Relaxed structures from a DFT study of Au on Si's site at the Lomer edge dislocation in Si (Fd-3m)

They can include metastable forms and reference structures, such as a clean host or a free molecule. Learned potentials proposed many of the starting structures, and made any amorphous part.

The defect in the dipole's cell (AuSi559, charge -1), relaxed in r2SCAN:
560
Lattice="19.118 -19.3038 -1.9265 19.1181 19.3038 1.9234 0 0 15.3992" pbc="T T T"
Si 19.188 -17.25 -0.002
Si 21.207 -15.868 -0.003
Si 17.378 -15.844 -0.002
Si 15.883 -11.68 -0.003
Si 19.62 -11.742 -0.004
Si 23.465 -11.738 -0.004
Si 12.133 -11.527 0.017
Si 21.547 -10.351 -0.004
Si 25.448 -10.375 -0.004
Si 10.192 -10.278 0.007
Si 14.056 -10.271 0.009
Si 17.776 -10.321 -0.003
Si 8.275 -6.466 -0.002
Si 12.119 -6.465 -0.002
Si 15.83 -6.303 -0.005
Si 19.535 -6.195 -0.004
Si 23.397 -6.173 -0.004
Si 27.348 -6.044 -0.003
Si 31.271 -6.042 -0.003
Si 10.196 -5.232 -0.001
Si 6.491 -5.017 -0.001
Si 13.902 -5.015 -0.002
Si 17.586 -4.812 -0.004
Si 21.4 -4.807 -0.003
Si 25.29 -4.746 -0.004
Si 33.332 -4.745 -0.002
Si 29.309 -4.579 -0.003
Si 9.007 -1.237 -0.002
Si 11.391 -1.235 -0.002
Si 5.406 -0.76 -0.002
Si 14.992 -0.759 -0.003
Si 1.528 -0.704 -0.003
Si 18.861 -0.707 -0.005
Si 22.728 -0.672 -0.007
Si 35.889 -0.664 -0.007
Si 26.652 -0.561 0.004
Si 31.961 -0.558 0.005
Si 18.842 -18.594 1.924
Si 17.571 -14.486 1.922
Si 21.389 -14.497 1.922
Si 19.525 -13.108 1.922
Si 23.393 -13.139 1.922
Si 15.819 -12.991 1.924
Si 10.195 -8.996 1.929
Si 14.058 -8.988 1.93
Si 17.782 -8.982 1.922
Si 21.551 -8.959 1.921
Si 25.448 -8.94 1.921
Si 29.311 -8.933 1.922
Si 8.261 -7.735 1.927
Si 12.128 -7.734 1.927
Si 15.902 -7.607 1.926
Si 19.63 -7.563 1.921
Si 23.471 -7.575 1.92
Si 27.376 -7.49 1.921
Si 10.198 -3.984 1.922
Si 6.584 -3.713 1.922
Si 13.813 -3.711 1.922
Si 17.4 -3.452 1.919
Si 21.222 -3.434 1.919
Si 25.16 -3.352 1.922
Si 33.459 -3.35 1.924
Si 29.307 -3.12 1.924
Si 8.508 -2.47 1.922
Si 11.888 -2.47 1.923
Si 4.984 -2.094 1.923
Si 15.415 -2.092 1.922
Si 19.213 -2.05 1.921
Si 23.067 -2.024 1.921
Si 35.56 -2.02 1.921
Si 27.056 -1.908 1.928
Si 31.561 -1.908 1.929
Si 7.939 1.897 1.924
Si 12.454 1.898 1.924
Si 3.932 2.022 1.924
Si 16.453 2.027 1.924
Si 20.308 2.055 1.923
Si 24.103 2.096 1.926
Si 34.509 2.097 1.924
Si 27.619 2.468 1.939
Si 30.996 2.469 1.94
Si 10.199 3.11 1.924
Si 6.041 3.342 1.923
Si 14.351 3.344 1.925
Si 18.297 3.436 1.924
Si 22.12 3.458 1.924
Si 25.701 3.718 1.925
Si 32.913 3.721 1.925
Si 8.257 7.479 1.923
Si 12.131 7.48 1.924
Si 16.039 7.568 1.924
Si 19.883 7.562 1.923
Si 23.62 7.623 1.922
Si 27.37 7.775 1.94
Si 10.195 8.921 1.923
Si 14.059 8.93 1.924
Si 17.957 8.954 1.924
Si 21.728 8.983 1.922
Si 25.447 9.03 1.933
Si 23.682 12.998 1.92
Si 16.108 13.134 1.924
Si 19.975 13.109 1.923
Si 18.109 14.496 1.923
Si 21.926 14.49 1.922
Si 29.307 3.977 2.04
Si 19.192 -17.249 3.848
Si 21.21 -15.867 3.847
Si 17.382 -15.842 3.848
Si 15.89 -11.677 3.849
Si 19.624 -11.741 3.847
Si 23.467 -11.737 3.847
Si 12.131 -11.541 3.849
Si 25.449 -10.374 3.847
Si 10.192 -10.284 3.849
Si 14.054 -10.279 3.849
Si 17.781 -10.317 3.848
Si 21.55 -10.349 3.846
Si 8.273 -6.457 3.849
Si 12.12 -6.456 3.848
Si 15.837 -6.292 3.848
Si 19.536 -6.194 3.846
Si 23.396 -6.176 3.846
Si 27.348 -6.046 3.847
Si 31.271 -6.044 3.847
Si 10.197 -5.226 3.849
Si 6.488 -5.011 3.849
Si 13.905 -5.01 3.848
Si 17.592 -4.803 3.847
Si 21.401 -4.806 3.845
Si 25.288 -4.75 3.846
Si 33.335 -4.75 3.848
Si 29.309 -4.583 3.847
Si 9.008 -1.239 3.849
Si 11.391 -1.237 3.849
Si 5.409 -0.762 3.849
Si 14.988 -0.761 3.848
Si 1.536 -0.708 3.85
Si 18.854 -0.711 3.848
Si 22.72 -0.677 3.847
Si 35.898 -0.669 3.847
Si 7.546 0.547 3.849
Si 12.852 0.551 3.849
Si 3.6 0.669 3.849
Si 16.793 0.677 3.849
Si 20.66 0.713 3.849
Si 34.089 0.762 3.849
Si 10.196 4.571 3.849
Si 6.168 4.739 3.848
Si 14.221 4.74 3.85
Si 18.113 4.806 3.849
Si 21.927 4.815 3.849
Si 25.608 5.023 3.849
Si 33.009 5.026 3.849
Si 8.233 6.033 3.848
Si 12.159 6.035 3.849
Si 16.112 6.168 3.85
Si 19.976 6.196 3.849
Si 23.679 6.31 3.848
Si 17.955 10.345 3.849
Si 21.725 10.321 3.847
Si 14.056 10.365 3.849
Si 16.036 11.73 3.848
Si 19.878 11.741 3.848
Si 12.13 11.815 3.848
Si 18.286 15.87 3.847
Si 22.113 15.85 3.845
Si 20.302 17.255 3.845
Si 26.655 -0.561 3.851
Si 31.959 -0.558 3.852
Si 24.524 0.761 3.85
Si 28.113 1.224 3.854
Si 30.499 1.226 3.856
Si 29.309 5.257 3.903
Si 27.383 6.482 3.852
Si 31.233 6.484 3.852
Si 25.45 10.314 3.854
Si 23.606 11.696 3.851
Si 18.842 -18.593 5.773
Si 17.571 -14.486 5.773
Si 21.389 -14.497 5.773
Si 19.525 -13.108 5.773
Si 23.393 -13.139 5.772
Si 15.819 -12.991 5.773
Si 10.195 -8.996 5.769
Si 14.058 -8.988 5.767
Si 17.782 -8.981 5.774
Si 21.55 -8.959 5.772
Si 25.448 -8.94 5.772
Si 29.311 -8.933 5.772
Si 8.26 -7.734 5.771
Si 12.129 -7.733 5.771
Si 15.902 -7.606 5.771
Si 19.631 -7.562 5.773
Si 23.47 -7.576 5.772
Si 27.376 -7.491 5.772
Si 10.198 -3.984 5.776
Si 6.585 -3.714 5.776
Si 13.813 -3.711 5.775
Si 17.399 -3.453 5.775
Si 21.218 -3.438 5.772
Si 25.158 -3.354 5.771
Si 33.461 -3.352 5.773
Si 29.307 -3.122 5.772
Si 8.508 -2.471 5.774
Si 11.888 -2.47 5.775
Si 4.985 -2.094 5.776
Si 15.414 -2.092 5.774
Si 19.211 -2.052 5.774
Si 23.062 -2.028 5.772
Si 35.564 -2.024 5.772
Si 27.054 -1.912 5.772
Si 31.564 -1.911 5.772
Si 7.94 1.897 5.774
Si 12.453 1.898 5.774
Si 3.934 2.022 5.774
Si 16.45 2.027 5.774
Si 20.304 2.056 5.773
Si 24.097 2.097 5.773
Si 34.514 2.099 5.771
Si 27.616 2.47 5.771
Si 30.998 2.47 5.773
Si 10.199 3.11 5.774
Si 6.043 3.342 5.774
Si 14.349 3.344 5.775
Si 18.293 3.437 5.775
Si 22.114 3.46 5.774
Si 25.697 3.718 5.772
Si 32.916 3.721 5.772
Si 29.307 3.982 5.772
Si 8.257 7.479 5.774
Si 12.13 7.48 5.774
Si 16.037 7.569 5.775
Si 19.879 7.564 5.774
Si 23.613 7.625 5.773
Si 27.372 7.762 5.772
Si 10.195 8.921 5.774
Si 14.058 8.93 5.774
Si 17.955 8.955 5.774
Si 21.723 8.986 5.773
Si 25.449 9.023 5.773
Si 23.675 13.011 5.772
Si 16.11 13.131 5.774
Si 19.974 13.11 5.773
Si 18.108 14.497 5.772
Si 21.92 14.498 5.772
Si 29.309 5.258 7.64
Si 19.187 -17.249 7.698
Si 21.206 -15.868 7.698
Si 17.377 -15.843 7.698
Si 15.882 -11.679 7.699
Si 19.62 -11.742 7.699
Si 23.465 -11.737 7.698
Si 12.132 -11.527 7.681
Si 21.547 -10.351 7.698
Si 25.448 -10.375 7.698
Si 10.192 -10.277 7.69
Si 14.056 -10.272 7.688
Si 17.776 -10.32 7.699
Si 8.275 -6.466 7.7
Si 12.119 -6.464 7.7
Si 15.831 -6.303 7.702
Si 19.535 -6.194 7.698
Si 23.395 -6.175 7.697
Si 27.347 -6.046 7.697
Si 31.272 -6.044 7.697
Si 10.196 -5.232 7.7
Si 6.491 -5.017 7.7
Si 13.902 -5.015 7.7
Si 17.586 -4.811 7.7
Si 21.4 -4.806 7.698
Si 25.287 -4.75 7.696
Si 33.335 -4.749 7.697
Si 29.309 -4.583 7.697
Si 9.008 -1.238 7.699
Si 11.391 -1.236 7.7
Si 5.409 -0.761 7.7
Si 14.989 -0.76 7.699
Si 1.535 -0.707 7.7
Si 18.855 -0.71 7.699
Si 22.72 -0.677 7.696
Si 35.897 -0.668 7.696
Si 26.654 -0.562 7.692
Si 31.959 -0.558 7.692
Si 7.546 0.547 7.7
Si 12.852 0.551 7.7
Si 3.599 0.67 7.7
Si 16.794 0.678 7.7
Si 20.661 0.714 7.698
Si 24.524 0.761 7.696
Si 34.089 0.762 7.694
Si 28.113 1.224 7.688
Si 30.499 1.226 7.69
Si 10.196 4.572 7.699
Si 6.168 4.739 7.699
Si 14.221 4.741 7.7
Si 18.112 4.806 7.7
Si 21.927 4.816 7.699
Si 25.608 5.023 7.695
Si 33.009 5.025 7.695
Si 8.233 6.033 7.699
Si 12.159 6.035 7.7
Si 16.112 6.168 7.7
Si 19.976 6.196 7.7
Si 23.679 6.31 7.698
Si 27.383 6.482 7.692
Si 31.233 6.484 7.692
Si 17.956 10.345 7.7
Si 21.725 10.323 7.699
Si 25.449 10.315 7.691
Si 14.057 10.365 7.7
Si 16.037 11.729 7.7
Si 19.877 11.742 7.699
Si 23.605 11.697 7.694
Si 12.13 11.814 7.699
Si 22.115 15.848 7.701
Si 18.289 15.867 7.699
Si 20.304 17.253 7.699
Si 29.307 3.977 9.503
Si 18.832 -18.593 9.623
Si 17.555 -14.486 9.623
Si 21.38 -14.497 9.624
Si 19.515 -13.11 9.624
Si 23.388 -13.14 9.623
Si 15.801 -12.996 9.625
Si 10.195 -9.009 9.624
Si 14.046 -9.009 9.628
Si 17.779 -8.983 9.624
Si 21.549 -8.959 9.622
Si 25.447 -8.939 9.622
Si 29.311 -8.932 9.622
Si 8.264 -7.743 9.624
Si 12.125 -7.742 9.624
Si 15.891 -7.62 9.626
Si 19.628 -7.564 9.622
Si 23.47 -7.575 9.622
Si 27.376 -7.49 9.622
Si 10.198 -3.986 9.625
Si 6.585 -3.715 9.625
Si 13.813 -3.712 9.625
Si 17.4 -3.453 9.624
Si 21.222 -3.434 9.623
Si 25.16 -3.351 9.619
Si 33.459 -3.349 9.621
Si 29.307 -3.12 9.62
Si 8.509 -2.472 9.624
Si 11.888 -2.471 9.625
Si 4.984 -2.095 9.625
Si 15.415 -2.093 9.624
Si 19.212 -2.051 9.624
Si 23.067 -2.023 9.623
Si 35.56 -2.019 9.623
Si 27.057 -1.908 9.615
Si 31.561 -1.907 9.616
Si 7.939 1.897 9.625
Si 12.454 1.899 9.625
Si 3.932 2.023 9.625
Si 16.453 2.027 9.625
Si 20.309 2.056 9.623
Si 24.103 2.096 9.62
Si 34.509 2.098 9.619
Si 27.618 2.468 9.603
Si 30.996 2.469 9.606
Si 10.199 3.11 9.625
Si 6.041 3.342 9.624
Si 14.351 3.344 9.626
Si 18.297 3.437 9.625
Si 22.12 3.459 9.624
Si 25.701 3.718 9.619
Si 32.912 3.721 9.619
Si 8.256 7.479 9.624
Si 12.131 7.48 9.625
Si 16.039 7.568 9.626
Si 19.883 7.562 9.625
Si 23.62 7.623 9.623
Si 27.37 7.777 9.603
Si 10.195 8.921 9.625
Si 14.059 8.93 9.625
Si 17.957 8.954 9.626
Si 21.728 8.983 9.624
Si 25.446 9.032 9.612
Si 23.681 12.999 9.626
Si 16.11 13.132 9.625
Si 19.975 13.11 9.625
Si 18.109 14.497 9.625
Si 21.926 14.491 9.626
Si 29.307 5.245 11.35
Si 19.135 -17.242 11.547
Si 21.177 -15.868 11.547
Si 17.308 -15.836 11.547
Si 15.878 -11.681 11.548
Si 19.618 -11.741 11.547
Si 23.464 -11.737 11.547
Si 12.102 -11.583 11.548
Si 21.546 -10.351 11.546
Si 25.447 -10.375 11.547
Si 10.192 -10.293 11.548
Si 14.025 -10.306 11.548
Si 17.772 -10.321 11.548
Si 8.275 -6.467 11.549
Si 12.118 -6.466 11.548
Si 15.831 -6.303 11.548
Si 19.535 -6.195 11.546
Si 23.397 -6.173 11.546
Si 27.348 -6.044 11.546
Si 31.271 -6.042 11.547
Si 10.196 -5.233 11.549
Si 6.492 -5.018 11.549
Si 13.902 -5.016 11.549
Si 17.586 -4.811 11.547
Si 21.4 -4.807 11.546
Si 25.29 -4.746 11.546
Si 33.332 -4.745 11.547
Si 29.309 -4.579 11.547
Si 9.007 -1.238 11.549
Si 11.391 -1.236 11.55
Si 14.991 -0.76 11.549
Si 18.861 -0.708 11.55
Si 26.652 -0.561 11.539
Si 31.961 -0.557 11.54
Si 7.544 0.547 11.549
Si 12.854 0.551 11.549
Si 3.595 0.669 11.549
Si 16.799 0.677 11.549
Si 20.671 0.714 11.547
Si 24.54 0.762 11.544
Si 34.074 0.763 11.543
Si 28.128 1.214 11.513
Si 30.486 1.216 11.516
Si 10.196 4.572 11.549
Si 6.165 4.74 11.549
Si 21.943 4.816 11.549
Si 25.635 5.028 11.539
Si 32.981 5.03 11.54
Si 8.231 6.033 11.549
Si 23.696 6.306 11.549
Si 27.404 6.488 11.514
Si 31.211 6.488 11.515
Si 21.728 10.32 11.549
Si 14.057 10.366 11.55
Si 16.037 11.73 11.55
Si 19.88 11.74 11.549
Si 12.13 11.815 11.549
Si 22.114 15.849 11.55
Si 20.302 17.254 11.549
Si 5.406 -0.761 11.55
Si 1.529 -0.705 11.551
Si 22.728 -0.671 11.55
Si 35.889 -0.664 11.55
Si 14.225 4.741 11.55
Si 18.122 4.806 11.55
Si 12.161 6.035 11.55
Si 16.118 6.167 11.551
Si 19.986 6.194 11.551
Si 17.957 10.345 11.55
Si 25.461 10.293 11.552
Si 23.617 11.682 11.55
Si 18.286 15.87 11.551
Si 18.831 -18.592 13.472
Si 17.556 -14.486 13.472
Si 21.381 -14.498 13.471
Si 19.515 -13.111 13.47
Si 23.388 -13.14 13.47
Si 15.802 -12.996 13.471
Si 10.195 -9.009 13.473
Si 14.046 -9.009 13.468
Si 17.78 -8.983 13.472
Si 21.55 -8.959 13.471
Si 25.448 -8.939 13.471
Si 29.311 -8.932 13.472
Si 8.264 -7.743 13.473
Si 12.125 -7.742 13.473
Si 15.891 -7.621 13.47
Si 19.628 -7.564 13.471
Si 23.47 -7.575 13.471
Si 27.376 -7.489 13.471
Si 10.198 -3.986 13.473
Si 6.585 -3.715 13.473
Si 13.812 -3.713 13.473
Si 17.399 -3.455 13.471
Si 21.221 -3.437 13.471
Si 25.163 -3.348 13.47
Si 33.456 -3.346 13.472
Si 29.307 -3.116 13.471
Si 8.509 -2.472 13.473
Si 11.887 -2.472 13.474
Si 4.984 -2.096 13.474
Si 15.415 -2.094 13.472
Si 19.212 -2.053 13.472
Si 23.065 -2.027 13.472
Si 35.561 -2.023 13.471
Si 27.058 -1.899 13.471
Si 31.559 -1.898 13.472
Si 7.933 1.898 13.473
Si 12.461 1.899 13.474
Si 3.911 2.025 13.474
Si 16.474 2.029 13.473
Si 20.362 2.062 13.473
Si 24.219 2.115 13.472
Si 34.394 2.116 13.471
Si 27.794 2.45 13.47
Si 30.822 2.45 13.473
Si 10.199 3.111 13.474
Si 6.03 3.342 13.473
Si 14.362 3.344 13.475
Si 18.328 3.437 13.474
Si 22.191 3.466 13.474
Si 25.857 3.746 13.471
Si 32.758 3.748 13.472
Au 29.309 4.283 13.471
Si 8.256 7.479 13.473
Si 12.131 7.481 13.474
Si 16.04 7.569 13.475
Si 19.885 7.563 13.474
Si 23.624 7.622 13.473
Si 27.401 7.72 13.472
Si 10.195 8.921 13.474
Si 14.059 8.93 13.474
Si 17.959 8.954 13.475
Si 21.732 8.982 13.473
Si 25.478 8.996 13.472
Si 23.682 12.999 13.472
Si 16.108 13.134 13.474
Si 19.975 13.109 13.474
Si 18.109 14.496 13.474
Si 21.926 14.49 13.473
Si 7.543 0.547 15.398
Si 12.854 0.551 15.398
Si 3.594 0.669 15.398
Si 16.799 0.677 15.398
Si 20.671 0.714 15.398
Si 24.539 0.762 15.401
Si 34.074 0.763 15.399
Si 28.128 1.214 15.428
Si 30.486 1.216 15.43
Si 10.196 4.572 15.398
Si 6.165 4.739 15.398
Si 14.225 4.74 15.399
Si 18.122 4.805 15.398
Si 21.943 4.815 15.398
Si 25.636 5.028 15.404
Si 32.982 5.03 15.403
Si 8.232 6.032 15.398
Si 12.161 6.035 15.398
Si 16.118 6.167 15.398
Si 19.986 6.194 15.397
Si 23.697 6.305 15.395
Si 27.405 6.487 15.429
Si 31.212 6.489 15.428
Si 17.956 10.346 15.399
Si 21.727 10.32 15.397
Si 25.461 10.293 15.393
Si 14.057 10.366 15.399
Si 16.037 11.731 15.399
Si 19.88 11.74 15.398
Si 23.617 11.682 15.394
Si 12.13 11.816 15.398
Si 22.114 15.847 15.397
Si 18.287 15.868 15.398
Si 20.303 17.252 15.397
Si 29.309 5.244 15.592
